Relaxed structures from a DFT study of interstitial B in SiO2 (P3221)

They can include metastable forms and reference structures, such as a clean host or a free molecule. Learned potentials proposed many of the starting structures, and made any amorphous part.

A periodic cell (BO96Si48, charge +3), relaxed in HSE06:
145
Lattice="-12.4556 4.3147 0 -2.4911 -12.9442 0 7.4733 4.3147 10.9336" pbc="T T T"
Si -6.259 -10.715 0.015
Si -13.463 -6.435 0.038
Si -8.676 -6.428 0.012
Si -3.625 -6.372 0
Si -11.311 -2.116 0.018
Si -1.151 -2.036 0.017
Si -8.674 2.215 0.027
O -9.787 -2.175 0.447
O -7.225 -6.048 0.57
O -4.824 -10.375 0.671
O -4.754 -1.796 0.72
O -12.096 -6.189 0.785
O -7.281 2.546 0.755
O -12.204 2.566 0.754
O -2.304 -10.74 0.92
O -4.793 -6.972 0.91
O -2.311 -6.053 0.854
O -7.265 -2.571 1.025
O -2.239 -2.545 1.081
O -9.768 1.736 1.116
O -9.636 -6.792 1.243
O -12.317 -2.522 1.163
O -4.795 1.788 1.167
Si -3.716 -10.788 1.746
Si -6.173 -6.611 1.675
Si -8.703 -2.349 1.686
Si -3.647 -2.244 1.798
Si -11.155 2.062 1.874
Si -6.219 2.053 1.864
Si -11.049 -6.594 1.979
Si -1.255 -6.548 1.965
O -6.757 -7.947 2.351
O -1.531 0.707 2.383
O -9.144 -3.647 2.517
O -4.099 -3.607 2.522
O -6.728 0.681 2.534
O -1.68 -7.96 2.589
O 0.714 -3.564 2.609
O -8.706 -1.055 2.647
O -11.524 -7.956 2.665
O -5.913 -5.495 2.797
O -3.602 -9.718 2.934
O -3.466 -1.053 2.875
O -11.023 -5.385 3.031
O 1.534 -1.111 2.986
O -6.067 3.186 3.006
O -1.072 -5.415 3.073
Si -7.757 -0.067 3.51
Si -2.501 0.06 3.514
Si -7.604 -8.587 3.564
Si -5.051 -4.375 3.559
Si -2.638 -8.669 3.686
Si -10.059 -4.268 3.697
Si -0.176 -4.261 3.763
Si -9.98 4.256 3.754
O -6.076 -3.329 4.231
O -3.414 1.218 4.18
O -8.518 -7.473 4.281
O -8.68 0.991 4.301
O -3.575 -7.557 4.362
O -10.95 -3.114 4.375
O -1.163 -3.208 4.504
O 1.518 1.023 4.456
O -6.904 -0.873 4.621
O -4.153 -5.018 4.732
O -1.605 -0.606 4.681
O -4.09 3.736 4.661
O -1.728 -9.415 4.781
O -9.112 -4.953 4.803
O 0.797 -4.933 4.857
O -9.042 3.521 4.855
Si -6.332 -2.192 5.313
Si -3.553 2.366 5.29
Si -8.641 -6.356 5.44
Si -3.653 -6.372 5.446
Si 1.3 -6.309 5.522
Si -1.236 -1.939 5.493
Si -8.737 2.073 5.485
Si 1.322 2.214 5.521
O -7.204 -6.141 6.134
O -2.21 -6.111 6.102
O -4.951 -1.788 6.098
O -2.172 2.59 6.081
O 0.16 -1.732 6.245
O 2.728 2.561 6.216
O -9.747 -1.692 6.264
O -7.312 2.044 6.303
O -4.636 1.863 6.418
O -7.324 -2.721 6.464
O -7.218 6.094 6.542
O -4.686 -6.797 6.607
O 0.252 -6.837 6.624
O 2.619 -2.64 6.58
O 0.248 1.732 6.646
O -2.381 -2.138 6.672
Si -3.88 -2.211 7.181
Si -6.001 2.127 7.169
Si -6.131 -6.553 7.251
Si -1.204 -6.594 7.266
Si -8.647 -2.286 7.257
Si 1.233 -2.281 7.316
Si -1.18 2.121 7.253
Si 3.83 2.055 7.279
O -1.716 -7.96 7.943
O 3.348 0.668 7.946
O 0.701 -3.619 8.024
O -1.856 0.792 7.981
O -4.077 5.029 7.998
O 3.291 -7.823 8.122
O -4.182 -3.498 8.053
O -6.024 0.691 8.227
O -6.02 3.308 8.233
O -6.04 -5.365 8.344
O -8.173 -1.062 8.274
O -1.159 -5.44 8.394
O 1.46 -1.131 8.415
O -3.979 -0.86 8.38
O -1.089 3.21 8.417
O 4 3.185 8.412
Si -5.078 4.362 9.047
Si -5.083 -4.354 9.114
Si -0.218 -4.361 9.116
Si -7.371 0.003 9.07
B -4.999 0.001 9.074
Si -2.633 -0.009 9.068
Si 2.428 -0.025 9.068
Si -0.108 4.303 9.102
Si 2.361 -8.632 9.168
O -3.97 0.847 9.765
O 1.509 1.057 9.812
O -5.961 5.427 9.831
O 1.361 -7.6 9.886
O -6.013 -3.261 9.875
O -1.172 -3.28 9.853
O 4.283 -3.241 9.857
O -6.029 -0.674 9.931
O -1.039 5.374 9.855
O -1.85 -0.814 10.148
O 3.415 -0.759 10.123
O -4.216 3.469 10.099
O -4.157 -5.056 10.207
O 0.731 -5.058 10.207
O 0.849 3.582 10.174
O 5.842 3.64 10.246
Si 1.332 2.232 10.899

A periodic cell (BO96Si48, charge +1), relaxed in HSE06:
145
Lattice="-12.4556 4.3147 0 -2.4911 -12.9442 0 7.4733 4.3147 10.9336" pbc="T T T"
Si -3.645 -6.355 0.001
Si -6.148 -2.066 0.022
Si -8.682 -6.291 0.055
O -12.39 2.83 0.397
O -9.791 -1.798 0.582
O -4.825 -10.45 0.681
O -7.245 -6.055 0.74
O -2.254 -6.054 0.771
O -12.254 -5.985 0.754
O -4.764 -1.875 0.815
O -9.909 1.833 0.802
O -7.347 2.49 0.814
O -2.291 -11.091 1.052
O -4.747 -6.783 1.093
O -12.236 -2.553 1.106
O -7.296 -2.512 1.07
O -4.835 1.727 1.092
O -9.747 -6.719 1.184
O -2.233 -2.691 1.222
Si -11.323 2.228 1.446
Si -8.746 -2.266 1.707
Si -3.709 -10.851 1.774
Si -6.157 -6.546 1.827
Si -11.185 -6.471 1.859
Si -1.162 -6.539 1.863
O 0.395 -3.436 1.934
Si -3.655 -2.32 1.902
Si -6.205 2.079 1.857
O -11.677 -7.878 2.478
O -6.623 -7.928 2.506
O -9.26 -3.556 2.504
O -1.656 0.727 2.503
O -1.674 -7.875 2.585
O -4.14 -3.646 2.663
O 1.381 -1.087 2.69
O -6.728 0.799 2.712
O -8.619 -1.054 2.793
O -3.581 -9.669 2.863
O -5.993 3.242 2.931
O -11.051 -5.371 3.042
O -6.019 -5.435 2.985
O -0.868 -5.416 3.009
O -3.491 -1.107 2.952
Si -0.167 -4.008 3.32
Si -10.154 4.283 3.483
Si -7.523 -8.627 3.64
Si -2.623 -8.635 3.641
Si -7.641 -0.11 3.62
Si -2.588 0.043 3.621
Si -5.089 -4.366 3.742
Si -10.012 -4.329 3.706
O 1.2 -4.016 4.207
O -1.143 -3.07 4.175
O 1.356 0.974 4.292
O -3.556 1.126 4.31
O -8.484 -7.589 4.393
O -3.544 -7.577 4.424
O -6.047 -3.273 4.441
O -8.875 0.841 4.409
O -9.203 3.474 4.531
O -8.916 -5.056 4.628
O -1.685 -9.42 4.69
O -10.768 -3.305 4.705
B -10.085 -0.004 4.7
O -4.084 3.635 4.746
O -6.829 -0.806 4.786
O -1.644 -0.579 4.774
O -4.163 -5.066 4.856
Si -1.256 -2.008 5.393
Si 1.286 2.161 5.386
Si -8.767 2.251 5.431
Si -8.546 -6.383 5.45
Si -3.627 -6.42 5.544
Si -6.273 -2.134 5.546
O -9.829 -1.016 5.499
Si -3.659 2.258 5.454
Si 1.89 -6.715 6.04
O -7.283 2.377 5.975
O 2.75 2.388 6.013
O -2.162 -6.157 6.169
O -7.127 -6.13 6.162
O 0.139 -1.845 6.185
O -2.253 2.488 6.199
O -4.896 -1.708 6.254
O -2.384 -2.525 6.409
O 2.629 -2.498 6.54
O 0.253 1.717 6.535
O -4.784 1.795 6.52
O 0.413 -6.503 6.649
O -7.361 -2.645 6.616
O -7.179 6.204 6.553
O -4.657 -6.881 6.7
Si -3.729 -2.235 7.24
Si -6.223 2.034 7.186
Si 3.818 2.136 7.189
Si -6.114 -6.596 7.33
Si -1.068 -6.483 7.306
Si 1.225 -2.191 7.314
Si -1.134 2.058 7.278
Si -8.718 -2.498 7.493
O -4.205 -3.615 7.902
O -6.75 0.7 7.905
O -1.438 -7.893 8.006
O 3.401 0.831 8.039
O -4.199 5.005 8.003
O 0.822 -3.518 8.117
O -1.629 0.739 8.052
O 3.862 3.466 8.104
O -6.159 3.261 8.23
O 1.476 -0.963 8.305
O -0.883 3.262 8.318
O -6.004 -5.44 8.448
O 3.851 -5.429 8.357
O -1.088 -5.311 8.416
O -3.459 -1.13 8.375
O 3.6 -8.068 8.5
Si -5.211 4.3 9.037
Si -5.051 -4.307 9.082
Si -7.63 -0.022 9.055
Si -2.6 0.012 9.109
Si 2.444 0.065 9.089
Si 0.053 4.34 9.061
Si 2.239 -8.633 9.168
Si -0.168 -4.234 9.179
O 1.324 -7.425 9.719
O -0.907 5.441 9.736
O 3.966 -3.226 9.844
O -3.634 1.063 9.754
O 1.481 1.109 9.834
O -6.148 5.387 9.773
O -5.938 -3.22 9.861
O -1.115 -3.132 9.866
O -4.005 -4.96 10.118
O -6.629 -0.716 10.105
O -4.327 3.543 10.147
O 3.367 -0.703 10.16
O 0.919 3.631 10.231
O 0.712 -4.955 10.321
O -1.685 -0.613 10.281
O 5.184 3.393 10.382
Si -1.174 6.587 10.827
Si 1.213 -6.358 10.93
Si -6.153 -2.022 10.912
Si -3.767 2.222 10.861
Si 6.102 2.197 10.91

A periodic cell (BO96Si48, charge -1), relaxed in HSE06:
145
Lattice="-12.4556 4.3147 0 -2.4911 -12.9442 0 7.4733 4.3147 10.9336" pbc="T T T"
Si -6.125 -10.676 0.008
Si -13.628 -6.386 0.017
Si -8.684 -6.385 0.016
Si -3.687 -6.403 0.017
Si -6.118 -2.106 0.016
Si -11.175 -1.926 0.183
O -9.557 -2.105 0.538
O -4.643 -1.841 0.618
O -7.056 2.636 0.571
O -12.139 2.695 0.594
O -4.696 -10.391 0.692
O -12.205 -6.119 0.711
O -7.265 -6.096 0.73
O -2.293 -6.143 0.767
O -9.732 -6.872 1.149
O -4.784 -6.854 1.106
O -2.144 -2.47 1.138
O -9.571 2.277 1.114
O -2.236 -11.122 1.158
O -12.297 -2.633 1.188
O -7.081 -2.57 1.221
O -11.145 -0.451 1.209
O -4.664 1.795 1.16
Si -11.069 2.22 1.744
Si -3.679 -10.91 1.834
Si -11.148 -6.543 1.845
Si -6.182 -6.543 1.834
Si -8.583 -2.325 1.773
Si -3.607 -2.265 1.784
Si -6.121 2.11 1.777
Si -1.255 -6.711 1.882
B -11.544 0.347 2.169
O -6.708 0.767 2.438
O -1.786 -8.126 2.467
O -4.09 -3.634 2.485
O -1.712 0.644 2.451
O -11.654 -7.854 2.625
O -6.658 -7.893 2.566
O -9.031 -3.617 2.629
O -8.555 -1.063 2.791
O -6.001 -5.376 2.932
O -10.999 -5.346 2.907
O -3.577 -1.11 2.915
O 1.35 -0.982 2.935
O -6.026 3.241 2.922
O -3.621 -9.846 3.046
O -1.261 -5.698 3.154
Si -7.643 0.029 3.528
Si -5.026 -4.295 3.623
Si -2.608 -0.026 3.613
Si -2.674 -8.703 3.677
Si -7.585 -8.619 3.662
Si -0.262 -4.516 3.689
Si -10.061 -4.284 3.66
Si -10.136 4.364 3.683
O -8.626 1.094 4.238
O -3.584 -7.553 4.342
O -1.156 -3.308 4.344
O -5.927 -3.17 4.34
O -8.526 -7.54 4.398
O -11.018 -3.193 4.356
O -3.509 1.08 4.363
O 1.374 1.113 4.433
O -6.708 -0.67 4.642
O -4.096 -5.01 4.732
O -1.641 -0.742 4.682
O -4.147 3.602 4.744
O -1.738 -9.324 4.838
O -9.19 -5.016 4.8
O -9.209 3.611 4.77
O 0.638 -5.067 4.941
Si -1.227 -2.114 5.423
Si -6.162 -1.98 5.402
Si -8.718 2.214 5.398
Si -8.67 -6.364 5.493
Si -3.657 -6.383 5.451
Si 1.26 -6.418 5.531
Si -3.673 2.244 5.471
Si 1.244 2.261 5.552
O 0.199 -1.877 6.142
O -4.778 -1.59 6.128
O -7.265 2.411 6.051
O -2.235 -6.19 6.186
O -7.243 -6.044 6.164
O -9.758 -1.786 6.184
O -2.269 2.52 6.204
O 2.693 2.516 6.207
O 2.7 -2.581 6.535
O -7.241 -2.472 6.502
O -4.752 -6.794 6.561
O -2.324 -2.45 6.557
O -4.772 1.808 6.566
O -7.245 6.114 6.609
O 0.254 -6.98 6.665
O 0.196 1.802 6.689
Si -6.215 2.083 7.231
Si -1.176 -6.625 7.325
Si -6.175 -6.542 7.268
Si 1.287 -2.289 7.255
Si -8.646 -2.238 7.256
Si -3.741 -2.125 7.253
Si 3.785 2.071 7.305
Si -1.246 2.08 7.376
O -4.331 -3.504 7.84
O -4.204 5.035 7.915
O -9.113 -3.606 7.971
O 0.832 -3.623 8.027
O -6.656 0.748 8.015
O 3.325 0.713 8.03
O -1.672 -7.944 8.091
O -1.772 0.766 8.118
O -6.191 3.353 8.22
O 1.453 -1.097 8.331
O -6.023 -5.417 8.414
O -1.03 -5.42 8.388
O 3.958 -5.402 8.372
O -3.597 -1.053 8.434
O -1.105 3.279 8.441
O 3.913 3.261 8.381
Si -5.076 -4.273 9.038
Si -5.126 4.285 9.012
Si 2.392 -8.609 9.081
Si -0.112 -4.324 9.127
Si -7.566 0 9.111
Si 2.376 -0.026 9.1
Si -2.719 0.058 9.242
Si -0.134 4.309 9.192
O 1.477 -7.506 9.815
O 3.931 -3.255 9.849
O -1.051 -3.238 9.846
O 1.425 1.051 9.826
O -6.011 -3.269 9.879
O -4.195 3.375 9.896
O -5.963 5.387 9.852
O -1.032 5.423 9.925
O -3.931 -4.92 9.97
O -3.666 1.032 10.04
O 0.827 -5.012 10.244
O -6.639 -0.738 10.197
O -1.706 -0.734 10.237
O 3.303 -0.741 10.209
O 5.806 3.606 10.169
O 0.803 3.562 10.273
Si 6.367 2.288 10.903
Si -1.049 6.74 10.858

A periodic cell (BO96Si48, charge +3), relaxed in DD-r2SCAN (41.7% exact exchange):
145
Lattice="-12.2604 4.2471 0 -2.4521 -12.7414 0 7.3562 4.2471 10.7833" pbc="T T T"
Si -6.146 -10.51 0.018
Si -8.519 -6.301 0.018
Si -3.548 -6.234 0.002
Si -11.114 -2.059 0.028
Si -1.118 -1.96 0.025
Si -8.521 2.212 0.035
Si -13.246 -6.321 0.052
O -9.589 -2.12 0.409
O -7.059 -5.962 0.541
O -4.691 -10.201 0.613
O -11.85 -6.099 0.726
O -4.626 -1.773 0.666
O -11.955 2.547 0.702
O -7.105 2.504 0.707
O -2.188 -5.946 0.769
O -2.216 -10.597 1.004
O -4.648 -6.834 0.974
O -7.105 -2.53 1.052
O -2.144 -2.483 1.126
O -12.057 -2.49 1.202
O -9.559 1.719 1.154
O -4.657 1.768 1.201
O -9.431 -6.691 1.262
Si -3.659 -10.634 1.74
Si -6.057 -6.521 1.675
Si -8.554 -2.331 1.666
Si -3.576 -2.231 1.78
Si -6.097 2.006 1.846
Si -10.86 -6.52 1.945
Si -1.216 -6.46 1.93
Si -10.969 2.019 1.852
O -6.655 -7.857 2.306
O -1.571 0.671 2.338
O -9.033 -3.632 2.446
O -4.046 -3.608 2.439
O -1.699 -7.863 2.497
O 0.67 -3.541 2.527
O -6.631 0.64 2.474
O -11.368 -7.881 2.578
O -8.588 -1.074 2.654
O -5.866 -5.436 2.825
O -3.593 -9.59 2.941
O -3.461 -1.08 2.892
O -10.873 -5.348 3.022
O 1.464 -1.124 2.994
O -5.994 3.115 3
O -1.089 -5.362 3.064
Si -7.51 -8.443 3.525
Si -5 -4.292 3.517
Si -7.663 -0.05 3.471
Si -2.52 0.061 3.486
Si -2.635 -8.513 3.632
Si -9.936 -4.203 3.643
Si -0.202 -4.19 3.705
Si -9.86 4.203 3.699
O -5.992 -3.191 4.115
O -3.42 1.227 4.122
O -8.414 -7.31 4.197
O -8.579 1.04 4.197
O -3.545 -7.367 4.257
O -10.825 -3.038 4.274
O 1.468 1.081 4.336
O -1.172 -3.12 4.412
O -6.834 -0.792 4.629
O -4.056 3.719 4.646
O -4.125 -4.872 4.726
O -1.62 -0.551 4.663
O -1.723 -9.194 4.75
O -8.997 -4.828 4.775
O 0.769 -4.816 4.81
O -8.944 3.522 4.832
Si -6.216 -2.113 5.246
Si -3.492 2.358 5.238
Si -8.495 -6.224 5.373
Si -3.591 -6.231 5.378
Si 1.286 -6.19 5.437
Si -1.212 -1.885 5.426
Si -8.598 2.075 5.408
Si 1.315 2.229 5.437
O -7.047 -6.026 6.017
O -2.141 -5.998 5.998
O -4.826 -1.731 5.991
O -2.087 2.56 5.963
O -9.546 -1.678 6.124
O 0.203 -1.701 6.12
O 2.735 2.54 6.091
O -7.155 2.039 6.154
O -7.15 -2.686 6.408
O -4.512 1.864 6.408
O 2.625 -2.604 6.534
O -7.058 6.009 6.502
O -4.574 -6.692 6.553
O 0.285 -6.717 6.565
O -2.304 -2.113 6.629
O 0.293 1.725 6.581
Si -8.499 -2.284 7.148
Si -3.805 -2.182 7.095
Si -5.906 2.092 7.087
Si -6.027 -6.472 7.155
Si -1.178 -6.506 7.171
Si 1.22 -2.269 7.216
Si 3.775 2.005 7.184
Si -1.144 2.078 7.153
O -1.709 -7.874 7.799
O 3.257 0.618 7.79
O -1.83 0.749 7.836
O -4.052 4.905 7.844
O 0.657 -3.608 7.869
O -4.15 -3.473 7.917
O 3.204 -7.761 7.953
O -5.958 0.655 8.095
O -8.076 -1.091 8.201
O -5.977 3.228 8.179
O -1.168 -5.4 8.33
O -5.969 -5.333 8.283
O 1.404 -1.156 8.345
O -3.926 -0.869 8.303
O -1.097 3.132 8.337
O 3.896 3.087 8.355
Si 2.351 -0.018 8.941
Si -5.035 4.305 8.933
Si 2.285 -8.493 9.044
Si -5.036 -4.283 9.004
Si -0.247 -4.288 8.996
Si -7.293 0.002 8.951
B -4.94 0.008 8.963
Si -2.596 0.002 8.953
Si -0.135 4.247 8.981
O -3.919 0.873 9.618
O 1.443 1.094 9.627
O 1.307 -7.42 9.703
O -5.961 -3.172 9.714
O -1.181 -3.176 9.678
O 4.166 -3.151 9.681
O -1.055 5.344 9.681
O -5.895 5.407 9.664
O -5.965 -0.629 9.839
O 3.326 -0.689 10.029
O -4.18 3.464 10.013
O -4.114 -4.921 10.123
O 0.693 -4.918 10.118
O -1.82 -0.745 10.062
O 0.806 3.581 10.085
O 5.715 3.644 10.156
Si 1.321 2.226 10.75

A periodic cell (BO96Si48, charge +1), relaxed in DD-r2SCAN (41.7% exact exchange):
145
Lattice="-12.2604 4.2471 0 -2.4521 -12.7414 0 7.3562 4.2471 10.7833" pbc="T T T"
Si -1.309 -2.073 0.005
Si -6.035 -2.004 0.015
Si -8.524 -6.182 0.052
O -12.114 2.738 0.399
O -9.583 -1.766 0.544
O -4.671 -10.279 0.631
O -7.075 -5.969 0.688
O -2.167 -5.978 0.703
O -12 -5.899 0.69
O -4.63 -1.852 0.748
O -7.13 2.481 0.719
O -9.651 1.795 0.889
O -2.186 -10.942 1.099
O -4.617 -6.701 1.124
O -11.986 -2.507 1.135
O -7.127 -2.471 1.095
O -4.677 1.704 1.116
O -9.538 -6.622 1.208
O -2.144 -2.664 1.244
Si -11.09 2.146 1.472
Si -8.587 -2.258 1.687
Si -3.622 -10.714 1.76
Si -6.044 -6.482 1.801
Si -1.132 -6.46 1.831
Si -10.989 -6.393 1.828
Si -6.073 2.028 1.816
O 0.444 -3.45 1.93
Si -3.583 -2.315 1.87
O -6.539 -7.863 2.431
O -11.511 -7.793 2.403
O -9.118 -3.564 2.42
O -1.656 0.665 2.436
O -1.662 -7.798 2.509
O -4.103 -3.646 2.572
O -6.662 0.741 2.588
O 1.347 -1.12 2.727
O -8.508 -1.097 2.814
O -3.536 -9.573 2.878
O -3.47 -1.135 2.946
O -5.922 3.137 2.94
O -5.957 -5.406 2.982
O -0.907 -5.351 2.988
O -10.903 -5.319 3.023
Si -0.188 -3.967 3.294
Si -10.007 4.225 3.452
Si -7.431 -8.496 3.592
Si -2.602 -8.495 3.598
Si -9.885 -4.252 3.647
Si -7.54 -0.104 3.568
Si -2.586 0.038 3.571
Si -5.047 -4.299 3.68
O -1.15 -2.984 4.09
O 1.131 -3.995 4.229
O 1.33 1.024 4.207
O -3.535 1.152 4.209
O -8.377 -7.418 4.277
O -3.515 -7.399 4.311
O -5.989 -3.171 4.311
O -8.759 0.866 4.327
O -9.056 3.479 4.526
O -8.829 -4.926 4.633
O -10.618 -3.166 4.573
O -1.679 -9.21 4.69
O -1.666 -0.537 4.749
B -9.933 0.014 4.674
O -4.053 3.622 4.734
O -4.138 -4.933 4.83
O -6.717 -0.73 4.751
Si -1.222 -1.954 5.323
Si 1.288 2.168 5.33
Si -8.409 -6.267 5.379
Si -8.606 2.239 5.372
Si -3.59 2.241 5.382
Si -3.573 -6.289 5.462
Si -6.156 -2.072 5.453
O -9.634 -0.961 5.491
Si 1.876 -6.6 5.95
O -7.119 2.325 5.876
O 2.757 2.38 5.921
O -6.98 -6.034 6.044
O 0.194 -1.787 6.047
O -2.109 -6.044 6.056
O -4.758 -1.701 6.116
O -2.165 2.445 6.069
O -2.276 -2.495 6.387
O -7.198 -2.601 6.541
O 2.634 -2.447 6.496
O 0.305 1.692 6.494
O -4.657 1.754 6.479
O -7.025 6.075 6.505
O -4.555 -6.787 6.626
O 0.423 -6.412 6.586
Si -3.653 -2.235 7.148
Si -6.106 1.962 7.102
Si 3.773 2.047 7.108
Si -6.013 -6.52 7.225
Si -1.058 -6.41 7.202
Si 1.207 -2.183 7.213
Si -1.105 1.995 7.182
Si -8.559 -2.512 7.39
O -1.451 -7.825 7.846
O -4.157 -3.611 7.765
O -6.65 0.625 7.774
O 0.76 -3.527 7.931
O -1.632 0.669 7.893
O 3.309 0.713 7.858
O -4.163 4.882 7.852
O 3.79 3.297 8.108
O -6.086 3.155 8.169
O 3.777 -5.409 8.286
O -8.707 -3.784 8.348
O -3.447 -1.158 8.309
O 1.395 -1.017 8.271
O -0.91 3.161 8.26
O -5.934 -5.398 8.362
O -1.106 -5.293 8.352
Si -7.544 -0.031 8.937
Si -5.155 4.23 8.92
Si 0.016 4.271 8.938
Si -5.013 -4.238 8.957
Si -0.189 -4.188 9.046
Si -2.587 0.002 8.985
Si 2.362 0.049 8.969
Si 2.214 -8.528 9.079
O 1.321 -7.29 9.561
O 3.856 -3.13 9.645
O -3.592 1.084 9.592
O 1.433 1.153 9.639
O -6.076 5.344 9.611
O -0.924 5.406 9.556
O -5.893 -3.112 9.66
O -1.109 -3.062 9.7
O -4.001 -4.836 10.041
O -6.576 -0.651 10.046
O 3.272 -0.646 10.083
O -4.269 3.534 10.051
O 0.876 3.629 10.135
O 0.711 -4.853 10.19
O -1.677 -0.576 10.169
O 5.156 3.409 10.344
Si -3.686 2.213 10.718
Si -1.125 6.515 10.682
Si 1.24 -6.241 10.774
Si -6.045 -1.97 10.767
Si 3.774 -1.996 10.779

A periodic cell (BO96Si48, charge -1), relaxed in DD-r2SCAN (41.7% exact exchange):
145
Lattice="-12.2604 4.2471 0 -2.4521 -12.7414 0 7.3562 4.2471 10.7833" pbc="T T T"
Si -6.013 -10.493 0.014
Si -13.403 -6.264 0.015
Si -8.525 -6.274 0.008
Si -3.61 -6.282 0.012
Si -6.006 -2.058 0.007
Si -10.974 -1.891 0.175
O -9.362 -2.094 0.484
O -6.905 2.592 0.533
O -4.527 -1.817 0.575
O -11.897 2.638 0.552
O -4.574 -10.237 0.656
O -2.199 -6.05 0.709
O -11.962 -6.036 0.653
O -7.088 -6.013 0.663
O -4.647 -6.757 1.132
O -2.149 -10.959 1.18
O -9.521 -6.755 1.171
O -12.053 -2.617 1.198
O -6.924 -2.553 1.219
O -2.065 -2.439 1.15
O -10.913 -0.467 1.22
O -4.55 1.769 1.181
O -9.374 2.227 1.15
Si -8.43 -2.331 1.734
Si -10.877 2.177 1.732
Si -3.6 -10.766 1.815
Si -1.214 -6.634 1.846
Si -10.954 -6.462 1.815
Si -6.064 -6.472 1.801
Si -3.534 -2.255 1.756
Si -6.017 2.056 1.753
B -11.349 0.322 2.16
O -1.778 -8.031 2.404
O -4.042 -3.621 2.417
O -1.693 0.593 2.394
O -6.621 0.714 2.368
O -11.477 -7.775 2.549
O -6.576 -7.818 2.485
O -8.905 -3.626 2.543
O -8.429 -1.107 2.777
O -10.864 -5.301 2.906
O -5.93 -5.335 2.919
O -3.539 -1.131 2.899
O 1.298 -0.977 2.917
O -5.967 3.155 2.915
O -3.576 -9.73 3.037
O -1.257 -5.64 3.119
Si -7.547 0.018 3.472
Si -2.653 -8.565 3.627
Si -7.497 -8.481 3.607
Si -0.288 -4.453 3.649
Si -9.933 -4.216 3.605
Si -4.971 -4.233 3.57
Si -2.591 -0.028 3.565
Si -9.995 4.304 3.632
O -8.525 1.097 4.14
O -3.558 -7.406 4.249
O -1.177 -3.234 4.249
O -10.865 -3.089 4.245
O -5.864 -3.092 4.241
O -8.415 -7.368 4.292
O -3.481 1.1 4.265
O 1.345 1.151 4.338
O -6.624 -0.624 4.613
O -4.052 -4.898 4.699
O -1.644 -0.699 4.662
O -9.089 3.579 4.738
O -4.114 3.586 4.715
O -1.722 -9.126 4.806
O -9.083 -4.887 4.78
O 0.584 -4.959 4.923
Si -1.2 -2.073 5.35
Si -6.057 -1.935 5.327
Si -8.572 2.185 5.316
Si -3.59 -6.269 5.377
Si -8.523 -6.233 5.416
Si -3.607 2.231 5.395
Si 1.246 -6.301 5.455
Si 1.244 2.26 5.48
O -7.108 2.361 5.916
O -7.083 -5.931 6.037
O 0.241 -1.861 6.015
O -4.657 -1.577 6.011
O -2.158 -6.099 6.069
O -9.571 -1.752 6.068
O -2.191 2.487 6.082
O 2.699 2.488 6.097
O -7.09 -2.437 6.448
O -4.637 -6.696 6.509
O 2.704 -2.556 6.477
O -2.242 -2.434 6.51
O -4.655 1.775 6.513
O 0.29 -6.895 6.597
O 0.235 1.779 6.626
O -7.08 6.016 6.555
Si -6.113 2.013 7.123
Si -1.147 -6.564 7.222
Si -6.074 -6.463 7.163
Si 1.279 -2.291 7.152
Si -8.506 -2.232 7.159
Si -3.673 -2.133 7.154
Si 3.743 2.008 7.209
Si -1.218 2.021 7.27
O -4.288 -3.508 7.689
O -4.187 4.914 7.741
O -9.006 -3.601 7.819
O -1.677 -7.885 7.932
O 0.792 -3.626 7.873
O 3.253 0.641 7.866
O -6.58 0.67 7.851
O -1.773 0.697 7.946
O -6.137 3.243 8.142
O -5.957 -5.383 8.338
O -1.032 -5.403 8.319
O 3.865 -5.376 8.309
O 1.404 -1.136 8.255
O 3.834 3.146 8.327
O -3.567 -1.1 8.357
O -1.121 3.172 8.373
Si -5.034 -4.211 8.912
Si -5.083 4.21 8.874
Si 2.33 -8.483 8.964
Si -0.133 -4.275 9.003
Si -7.477 -0.008 8.985
Si 2.314 -0.035 8.969
Si -2.695 0.04 9.103
Si -0.162 4.231 9.069
O 1.385 1.078 9.638
O 1.428 -7.359 9.652
O -5.961 -3.17 9.69
O -1.064 -3.171 9.674
O 3.843 -3.159 9.661
O -5.901 5.342 9.67
O -1.038 5.378 9.749
O -4.144 3.366 9.788
O -3.908 -4.794 9.886
O -3.628 1.041 9.856
O 0.805 -4.898 10.14
O -6.561 -0.676 10.107
O -1.684 -0.693 10.119
O 3.226 -0.687 10.11
O 5.709 3.598 10.076
O 0.773 3.545 10.174
Si -1.023 6.655 10.716
Si 6.285 2.27 10.75
